Relaxed point defects in Zr7Pt10 (Cmce)

Each is one defect in a periodic cell, named by the atoms that it adds and removes. Nearby atoms may have rearranged, and its site needn't be the most stable one. Unless it was free, the lattice is the bulk crystal's, which may come from another functional.

One interstitial Ne atom (NePt40Zr28), relaxed in r2SCAN with the lattice free:
69
Lattice="0 -9.7783 0.0477 -6.5286 4.8413 9.7489 0 -19.4608 -19.4502" pbc="T T T"
Pt -1.813 -24.3 -16.607
Pt -1.909 -22.369 -14.504
Zr -2.543 -19.508 -14.504
Pt -1.927 -16.652 -14.485
Pt -1.923 -14.642 -12.532
Zr -3.259 -21.953 -12.122
Zr -3.404 -17.042 -12.124
Pt -4.651 -24.335 -11.727
Pt -1.971 -19.535 -11.678
Pt -4.674 -22.335 -9.711
Zr -3.876 -19.509 -9.681
Pt -1.922 -17.446 -9.722
Pt -4.674 -16.684 -9.65
Zr -2.511 -14.62 -9.705
Pt -1.922 -11.794 -9.687
Pt -6.527 -21.249 -7.977
Zr -6.527 -17.468 -7.698
Pt -1.971 -9.705 -7.732
Pt -4.651 -14.684 -7.635
Zr -3.404 -12.198 -7.285
Zr -3.259 -17.066 -7.24
Pt -4.713 -19.459 -6.858
Pt -1.922 -14.598 -6.877
Zr -6.527 -13.113 -6.219
Pt -6.527 -15.742 -5.698
Pt -1.928 -12.588 -4.925
Zr -2.542 -9.732 -4.906
Pt -1.908 -6.871 -4.905
Pt -4.617 -17.528 -4.755
Zr -3.983 -14.667 -4.755
Zr -6.527 -9.803 -4.809
Pt -4.598 -11.811 -4.736
Pt -6.527 -13.649 -3.578
Zr -6.527 -16.478 -2.937
Pt -4.603 -9.801 -2.783
Pt -1.813 -4.94 -2.803
Zr -3.122 -12.201 -2.376
Zr -3.266 -7.333 -2.42
Pt -1.874 -9.715 -2.026
Pt -4.555 -14.693 -1.929
Zr -6.527 -11.532 -1.71
Pt -6.527 -8.737 -0.997
Pt -4.604 -12.605 0.027
Zr -4.015 -9.779 0.044
Pt -1.852 -7.716 -0.01
Zr -2.65 -4.89 0.02
Zr -6.527 -14.668 0.068
Pt -4.603 -6.953 0.062
Pt -1.852 -2.064 0.051
Pt -6.527 -10.821 1.085
Zr -6.527 -8.026 1.798
Pt -4.555 -4.864 2.017
Pt -1.875 -0.064 2.066
Zr -3.122 -7.356 2.464
Zr -3.267 -2.446 2.461
Pt -4.603 -9.757 2.872
Zr -6.527 -3.08 3.025
Pt -6.527 -5.909 3.666
Pt -4.598 -7.746 4.824
Zr -3.983 -4.891 4.843
Pt -4.618 -2.029 4.843
Zr -6.527 -9.755 4.898
Pt -6.527 -3.816 5.785
Zr -6.527 -6.445 6.308
Pt -4.713 -0.098 6.946
Zr -6.527 -2.091 7.786
Pt -6.527 1.691 8.066
Zr -6.527 -4.938 9.793
Ne -6.527 -0.052 9.766
